Relaxed surfaces of Rb2Rh4As3Si (P-4m2)

Miller indices refer to the conventional cell with roughly a = 4.3 Å, c = 10.3 Å. A slab's termination, or an adsorbate's site, needn't be the most stable one. Unless it was free, the lattice is the bulk crystal's, which may come from another functional.

A (001) slab with C added as an adsorbate (6 As, 1 C, 4 Rb, 8 Rh and 2 Si atoms), relaxed in RPBE with the first 17 atoms held:
21
Lattice="5.8692 0 0 0 5.8692 0 0 0 30.2674" pbc="T T F"
Rb 4.402 4.402 7.085
As 4.402 1.467 8.966
As 1.467 4.402 8.966
Rh 0 0 10.314
Rh 2.935 0 10.314
Rh 0 2.935 10.314
Rh 2.935 2.935 10.314
As 1.467 1.467 11.658
As 4.402 4.402 11.658
Rb 4.402 1.467 13.928
Rb 1.467 4.402 13.928
Rh 1.467 1.467 16.281
Rh 4.402 4.402 16.281
Si 0 0 17.498
As 2.935 0 17.498
As 0 2.935 17.498
Si 2.935 2.935 17.498
Rh 4.573 1.301 18.877
Rh 1.301 4.573 18.877
C 5.854 5.854 19.562
Rb 1.869 1.869 20.982

A (001) slab with C added as an adsorbate (6 As, 1 C, 4 Rb, 8 Rh and 2 Si atoms), relaxed in RPBE with the first 17 atoms held:
21
Lattice="5.8692 0 0 0 5.8692 0 0 0 30.2674" pbc="T T F"
Rb 4.402 4.402 7.085
As 4.402 1.467 8.966
As 1.467 4.402 8.966
Rh 0 0 10.314
Rh 2.935 0 10.314
Rh 0 2.935 10.314
Rh 2.935 2.935 10.314
As 1.467 1.467 11.658
As 4.402 4.402 11.658
Rb 4.402 1.467 13.928
Rb 1.467 4.402 13.928
Rh 1.467 1.467 16.281
Rh 4.402 4.402 16.281
Si 0 0 17.498
As 2.935 0 17.498
As 0 2.935 17.498
Si 2.935 2.935 17.498
Rh 4.546 1.604 18.89
Rh 1.33 4.258 18.89
C 5.855 2.949 19.616
Rb 1.876 1.058 20.974

A (001) slab (6 As, 4 Rb, 8 Rh and 2 Si atoms), relaxed in RPBE with the first 17 atoms held:
20
Lattice="5.8692 0 0 0 5.8692 0 0 0 30.2674" pbc="T T F"
Rb 4.402 4.402 7.085
As 4.402 1.467 8.966
As 1.467 4.402 8.966
Rh 0 0 10.314
Rh 2.935 0 10.314
Rh 0 2.935 10.314
Rh 2.935 2.935 10.314
As 1.467 1.467 11.658
As 4.402 4.402 11.658
Rb 4.402 1.467 13.928
Rb 1.467 4.402 13.928
Rh 1.467 1.467 16.281
Rh 4.402 4.402 16.281
Si 0 0 17.498
As 2.935 0 17.498
As 0 2.935 17.498
Si 2.935 2.935 17.498
Rh 4.403 1.467 18.724
Rh 1.467 4.403 18.724
Rb 1.458 1.458 20.822

A (001) slab with CH3 added as an adsorbate (6 As, 1 C, 3 H, 4 Rb, 8 Rh and 2 Si atoms), relaxed in RPBE with the first 17 atoms held:
24
Lattice="5.8692 0 0 0 5.8692 0 0 0 30.2674" pbc="T T F"
Rb 4.402 4.402 7.085
As 4.402 1.467 8.966
As 1.467 4.402 8.966
Rh 0 0 10.314
Rh 2.935 0 10.314
Rh 0 2.935 10.314
Rh 2.935 2.935 10.314
As 1.467 1.467 11.658
As 4.402 4.402 11.658
Rb 4.402 1.467 13.928
Rb 1.467 4.402 13.928
Rh 1.467 1.467 16.281
Rh 4.402 4.402 16.281
Si 0 0 17.498
As 2.935 0 17.498
As 0 2.935 17.498
Si 2.935 2.935 17.498
Rh 4.403 1.471 18.695
Rh 1.508 4.359 18.83
Rb 1.218 1.475 20.871
C 2.392 4.429 20.916
H 3.068 5.291 21.046
H 3.046 3.564 21.113
H 1.636 4.461 21.729
